Relaxed point defects in Cu2ZnSiO4 (C2/c)

Each is one defect in a periodic cell, named by the atoms that it adds and removes. Nearby atoms may have rearranged, and its site needn't be the most stable one. Unless it was free, the lattice is the bulk crystal's, which may come from another functional.

Cu in place of one Si atom (Cu25O48Si11Zn12, charge -3), loosely relaxed in r2SCAN:
96
Lattice="2.6508 0 -9.3594 5.836 8.9159 0.1024 5.836 -8.9159 0.1024" pbc="T T T"
O 3.58 -0.765 -8.95
O 9.304 -3.506 -8.713
O 9.272 2.399 -8.709
O 9.468 -6.619 -8.567
O 9.3 -0.961 -8.472
O 9.303 4.961 -8.461
Cu 5.276 -0.86 -8.311
Cu 8.157 -8.136 -8.089
Zn 8.154 -5.247 -8.091
Cu 5.243 -3.777 -8.065
Cu 11.071 -3.779 -8.114
Si 8.157 -2.246 -8.095
Zn 8.157 0.703 -8.091
Cu 5.3 2.379 -8.098
Cu 11.015 2.378 -8.079
Si 8.157 3.704 -8.091
Zn 8.156 6.74 -8.091
Cu 11.035 -0.857 -7.867
O 7.013 -0.964 -7.71
O 7.011 4.96 -7.719
O 6.845 -6.623 -7.61
O 7.013 -3.505 -7.465
O 7.043 2.398 -7.471
O 12.729 -0.771 -7.234
O 8.661 -2.371 -6.354
O 8.661 3.552 -6.345
O 2.811 0.533 -6.19
O 8.661 -4.923 -6.082
O 8.668 0.986 -6.123
O 8.667 6.87 -6.081
Zn 7.547 -6.69 -5.784
Zn 7.508 -0.685 -5.754
Cu 4.569 0.756 -5.786
Si 7.512 2.254 -5.751
Cu 10.444 3.769 -5.78
Zn 7.5 5.249 -5.763
Si 7.505 -3.677 -5.737
Cu 4.583 -2.19 -5.704
Cu 10.429 -2.224 -5.734
Cu 4.588 3.768 -5.733
Si 7.507 8.175 -5.725
Cu 10.43 0.782 -5.62
O 6.36 0.979 -5.39
O 6.351 -4.911 -5.323
O 6.341 6.84 -5.28
O 6.355 -2.362 -5.141
O 6.351 3.522 -5.141
O 12.165 0.536 -5.004
O 2.125 -0.622 -4.061
O 7.988 -3.505 -4.003
O 7.987 2.372 -4.013
O 7.98 -6.929 -3.771
O 7.987 -0.957 -3.783
O 7.997 4.907 -3.787
Cu 3.902 -0.788 -3.532
Si 6.829 -8.226 -3.408
Zn 6.83 -5.277 -3.412
Cu 3.915 -3.77 -3.389
Cu 9.749 -3.77 -3.433
Si 6.831 -2.235 -3.413
Zn 6.831 0.697 -3.412
Cu 3.905 2.16 -3.39
Cu 9.758 2.159 -3.43
Si 6.832 3.671 -3.411
Zn 6.834 6.592 -3.408
Cu 9.758 -0.789 -3.291
O 5.681 -6.926 -3.046
O 5.674 -0.957 -3.041
O 5.665 4.906 -3.033
O 5.675 -3.504 -2.816
O 11.533 -0.623 -2.762
O 5.676 2.373 -2.807
O 1.497 0.54 -1.812
O 7.307 -2.363 -1.684
O 7.311 3.522 -1.68
O 7.308 -4.91 -1.498
O 7.319 6.841 -1.534
O 7.3 0.98 -1.433
Cu 3.234 0.781 -1.201
Si 6.156 -3.675 -1.081
Cu 3.23 -2.222 -1.085
Cu 9.077 -2.19 -1.115
Zn 6.154 -0.685 -1.071
Si 6.149 2.255 -1.069
Cu 9.073 3.768 -1.089
Zn 6.159 5.248 -1.058
Si 6.151 8.178 -1.102
Zn 6.117 -6.687 -1.033
Cu 9.09 0.759 -1.037
Cu 3.216 3.77 -1.041
O 5 -4.921 -0.738
O 4.995 0.985 -0.698
O 4.994 6.872 -0.739
O 10.85 0.537 -0.629
O 4.997 -2.367 -0.474
O 4.999 3.552 -0.477

Zn in place of one Si atom (Cu24O48Si11Zn13, charge -2), loosely relaxed in r2SCAN:
96
Lattice="2.6508 0 -9.3594 5.836 8.9159 0.1024 5.836 -8.9159 0.1024" pbc="T T T"
O 3.566 -0.743 -8.926
O 9.304 -3.517 -8.71
O 9.284 2.399 -8.706
O 9.44 -6.656 -8.563
O 9.302 -0.965 -8.468
O 9.308 4.959 -8.459
Cu 5.274 -0.846 -8.298
Zn 8.163 -8.156 -8.089
Zn 8.155 -5.239 -8.091
Cu 5.239 -3.758 -8.056
Cu 11.073 -3.759 -8.123
Si 8.157 -2.246 -8.09
Zn 8.157 0.702 -8.092
Cu 5.281 2.319 -8.084
Cu 11.032 2.314 -8.097
Si 8.156 3.7 -8.091
Zn 8.154 6.708 -8.092
Cu 11.039 -0.844 -7.88
O 7.011 -0.966 -7.714
O 7.003 4.958 -7.722
O 6.873 -6.66 -7.618
O 7.009 -3.517 -7.47
O 7.029 2.398 -7.475
O 12.748 -0.742 -7.254
O 8.655 -2.375 -6.353
O 8.656 3.548 -6.35
O 2.803 0.548 -6.229
O 8.656 -4.928 -6.085
O 8.66 0.984 -6.126
O 8.66 6.88 -6.085
Zn 7.521 -6.665 -5.764
Zn 7.501 -0.687 -5.754
Cu 4.568 0.768 -5.808
Si 7.505 2.253 -5.75
Cu 10.426 3.78 -5.764
Zn 7.496 5.247 -5.761
Si 7.5 -3.677 -5.737
Cu 4.579 -2.193 -5.704
Cu 10.421 -2.22 -5.737
Cu 4.58 3.769 -5.719
Si 7.499 8.181 -5.722
Cu 10.415 0.772 -5.608
O 6.351 0.979 -5.387
O 6.34 -4.917 -5.334
O 6.338 6.857 -5.299
O 6.352 -2.365 -5.141
O 6.348 3.528 -5.142
O 12.157 0.542 -5.006
O 2.136 -0.617 -4.074
O 7.987 -3.511 -4.005
O 7.985 2.376 -4.015
O 7.977 -6.928 -3.774
O 7.984 -0.96 -3.782
O 7.994 4.917 -3.787
Cu 3.906 -0.792 -3.526
Si 6.831 -8.23 -3.41
Zn 6.83 -5.264 -3.411
Cu 3.913 -3.768 -3.39
Cu 9.748 -3.766 -3.432
Si 6.831 -2.239 -3.411
Zn 6.831 0.698 -3.412
Cu 3.903 2.169 -3.384
Cu 9.758 2.168 -3.437
Si 6.83 3.672 -3.41
Zn 6.833 6.599 -3.409
Cu 9.755 -0.793 -3.296
O 5.684 -6.928 -3.046
O 5.677 -0.96 -3.041
O 5.668 4.917 -3.035
O 5.674 -3.511 -2.815
O 5.675 2.376 -2.806
O 11.525 -0.617 -2.746
O 1.503 0.543 -1.813
O 7.309 -2.366 -1.68
O 7.313 3.529 -1.678
O 7.321 -4.918 -1.487
O 7.325 6.858 -1.52
O 7.31 0.979 -1.435
Cu 3.246 0.772 -1.212
Zn 6.137 -6.665 -1.057
Si 6.161 -3.677 -1.083
Cu 3.241 -2.22 -1.083
Cu 9.081 -2.193 -1.114
Zn 6.162 -0.687 -1.07
Si 6.156 2.253 -1.071
Cu 3.235 3.781 -1.057
Cu 9.08 3.769 -1.102
Zn 6.165 5.247 -1.062
Si 6.161 8.18 -1.099
Cu 9.093 0.769 -1.011
O 5.004 -4.927 -0.735
O 5.002 0.983 -0.697
O 5.001 6.88 -0.737
O 10.858 0.547 -0.59
O 5.007 -2.375 -0.468
O 5.005 3.549 -0.472

Si in place of one Cu atom (Cu23O48Si13Zn12, charge +1), loosely relaxed in r2SCAN:
96
Lattice="2.6508 0 -9.3594 5.836 8.9159 0.1024 5.836 -8.9159 0.1024" pbc="T T T"
O 3.477 -0.569 -8.785
O 9.304 -3.547 -8.703
O 9.289 2.4 -8.696
O 9.302 -0.981 -8.46
O 9.302 4.964 -8.466
O 9.307 -6.926 -8.444
Si 8.138 -8.2 -8.088
Zn 8.147 -5.247 -8.095
Cu 5.229 -3.766 -8.065
Cu 11.071 -3.746 -8.127
Si 8.153 -2.261 -8.091
Cu 5.229 -0.759 -8.142
Zn 8.157 0.695 -8.101
Cu 11.062 2.191 -8.129
Si 8.145 3.69 -8.098
Zn 8.147 6.635 -8.093
Cu 11.065 -0.797 -7.967
Cu 5.195 2.123 -7.943
O 6.986 -6.922 -7.732
O 7.007 -0.974 -7.688
O 6.988 4.955 -7.712
O 6.996 -3.546 -7.48
O 6.987 2.383 -7.464
O 12.829 -0.581 -7.384
O 2.792 0.593 -6.457
O 8.661 -2.418 -6.362
O 8.641 3.554 -6.361
O 8.634 -4.984 -6.122
O 8.654 0.989 -6.126
O 8.655 6.941 -6.129
Zn 7.421 -6.632 -5.765
Cu 10.426 -2.203 -5.784
Cu 4.611 -2.042 -5.771
Si 4.665 0.716 -5.777
Si 7.524 2.273 -5.753
Cu 10.405 3.77 -5.779
Zn 7.499 5.258 -5.752
Si 7.477 8.201 -5.755
Si 7.49 -3.692 -5.749
Zn 7.617 -0.717 -5.738
Cu 4.549 3.676 -5.702
Cu 10.408 0.788 -5.611
O 6.321 -4.948 -5.367
O 6.343 0.965 -5.375
O 6.344 6.918 -5.371
O 6.357 -2.376 -5.144
O 6.336 3.523 -5.141
O 12.168 0.567 -5.038
O 2.151 -0.574 -4.127
O 7.98 -3.549 -4.02
O 7.99 2.388 -4.024
O 7.982 -6.927 -3.797
O 8.014 -0.987 -3.78
O 7.983 4.952 -3.79
Cu 3.976 -0.654 -3.665
Cu 3.951 2.086 -3.505
Si 6.833 -8.202 -3.405
Zn 6.834 -5.25 -3.405
Cu 3.907 -3.78 -3.382
Cu 9.748 -3.75 -3.446
Si 6.829 -2.254 -3.411
Zn 6.947 0.688 -3.361
Cu 9.76 2.189 -3.435
Si 6.82 3.684 -3.407
Zn 6.844 6.635 -3.4
Cu 9.77 -0.801 -3.267
O 5.682 -6.926 -3.034
O 5.698 -0.954 -3.044
O 5.668 4.958 -3.045
O 5.669 -3.535 -2.804
O 5.685 2.374 -2.817
O 11.53 -0.579 -2.693
O 1.495 0.581 -1.775
O 7.318 -2.392 -1.678
O 7.31 3.544 -1.68
O 7.318 -4.963 -1.445
O 7.325 0.982 -1.41
O 7.333 6.925 -1.431
Cu 3.255 0.793 -1.215
Zn 6.167 -6.637 -1.065
Si 6.162 -3.685 -1.073
Cu 9.088 -2.182 -1.095
Zn 6.16 -0.697 -1.068
Si 6.156 2.257 -1.072
Cu 9.081 3.757 -1.101
Zn 6.164 5.251 -1.076
Si 6.179 8.202 -1.063
Cu 3.24 -2.191 -1.012
Cu 3.239 3.776 -1.044
Cu 9.09 0.789 -0.922
O 5.009 -4.962 -0.702
O 5.002 0.981 -0.705
O 5.018 6.928 -0.696
O 5.005 -2.39 -0.457
O 4.996 3.546 -0.467
O 10.861 0.578 -0.357

Si in place of one Zn atom (Cu24O48Si13Zn11, charge +2), loosely relaxed in r2SCAN:
96
Lattice="2.6508 0 -9.3594 5.836 8.9159 0.1024 5.836 -8.9159 0.1024" pbc="T T T"
O 3.5 -0.411 -8.79
O 9.307 2.388 -8.695
O 9.266 -3.779 -8.598
O 9.33 -1.081 -8.478
O 9.3 4.974 -8.473
O 9.245 -6.61 -8.403
Cu 5.243 -0.767 -8.214
Si 8.157 -8.111 -8.089
Si 8.154 -5.21 -8.089
Cu 5.228 -3.83 -8.111
Cu 11.086 -3.83 -8.066
Si 8.159 -2.281 -8.095
Zn 8.156 0.666 -8.092
Cu 5.234 2.323 -8.052
Cu 11.078 2.323 -8.126
Si 8.157 3.684 -8.09
Zn 8.157 6.655 -8.09
Cu 11.071 -0.765 -7.967
O 7.067 -6.611 -7.776
O 6.987 -1.084 -7.705
O 7.014 4.974 -7.708
O 7.048 -3.777 -7.578
O 7.007 2.388 -7.487
O 12.814 -0.412 -7.389
O 2.802 0.687 -6.483
O 8.638 -5.023 -6.376
O 8.604 -2.477 -6.383
O 8.647 3.543 -6.357
O 8.638 6.997 -6.178
O 8.638 0.954 -6.144
Cu 4.578 0.839 -5.889
Si 7.468 -3.724 -5.753
Cu 4.56 -2.169 -5.754
Cu 10.395 -2.207 -5.792
Si 7.49 2.252 -5.753
Cu 4.576 3.712 -5.802
Cu 10.414 3.735 -5.783
Si 7.473 8.236 -5.765
Zn 7.469 -6.659 -5.697
Zn 7.482 -0.704 -5.739
Zn 7.497 5.265 -5.748
Cu 10.394 0.784 -5.621
O 6.357 -5.003 -5.387
O 6.338 0.964 -5.377
O 6.328 6.952 -5.412
O 6.326 -2.457 -5.162
O 6.331 3.542 -5.143
O 12.167 0.6 -5.042
O 7.999 -3.621 -4.058
O 2.146 -0.561 -4.139
O 7.98 2.387 -4.026
O 7.994 -6.921 -3.77
O 7.988 -1.041 -3.788
O 7.981 4.97 -3.792
Cu 9.769 -3.79 -3.466
Cu 3.914 -0.806 -3.548
Si 6.831 -8.201 -3.41
Zn 6.832 -5.272 -3.41
Cu 3.892 -3.79 -3.354
Si 6.832 -2.296 -3.41
Zn 6.832 0.673 -3.412
Cu 3.92 2.182 -3.376
Cu 9.742 2.184 -3.445
Si 6.831 3.682 -3.41
Zn 6.831 6.648 -3.412
Cu 9.749 -0.806 -3.273
O 5.668 -6.921 -3.05
O 5.676 -1.041 -3.035
O 5.681 4.97 -3.03
O 5.663 -3.621 -2.762
O 5.682 2.386 -2.796
O 11.517 -0.561 -2.681
O 1.494 0.6 -1.778
O 7.337 -2.459 -1.659
O 7.332 3.543 -1.677
O 7.305 -5.001 -1.431
O 7.325 0.964 -1.445
O 7.332 6.952 -1.41
Cu 3.267 0.785 -1.198
Zn 6.191 -6.658 -1.125
Si 6.193 -3.723 -1.067
Cu 9.103 -2.17 -1.067
Zn 6.181 -0.706 -1.085
Si 6.173 2.252 -1.069
Zn 6.165 5.264 -1.075
Si 6.189 8.236 -1.054
Cu 3.264 -2.208 -1.028
Cu 3.248 3.733 -1.035
Cu 9.085 3.713 -1.018
Cu 9.085 0.84 -0.93
O 5.024 0.953 -0.679
O 5.025 6.997 -0.642
O 5.015 3.542 -0.463
O 5.024 -5.024 -0.445
O 5.055 -2.476 -0.444
O 10.861 0.687 -0.336
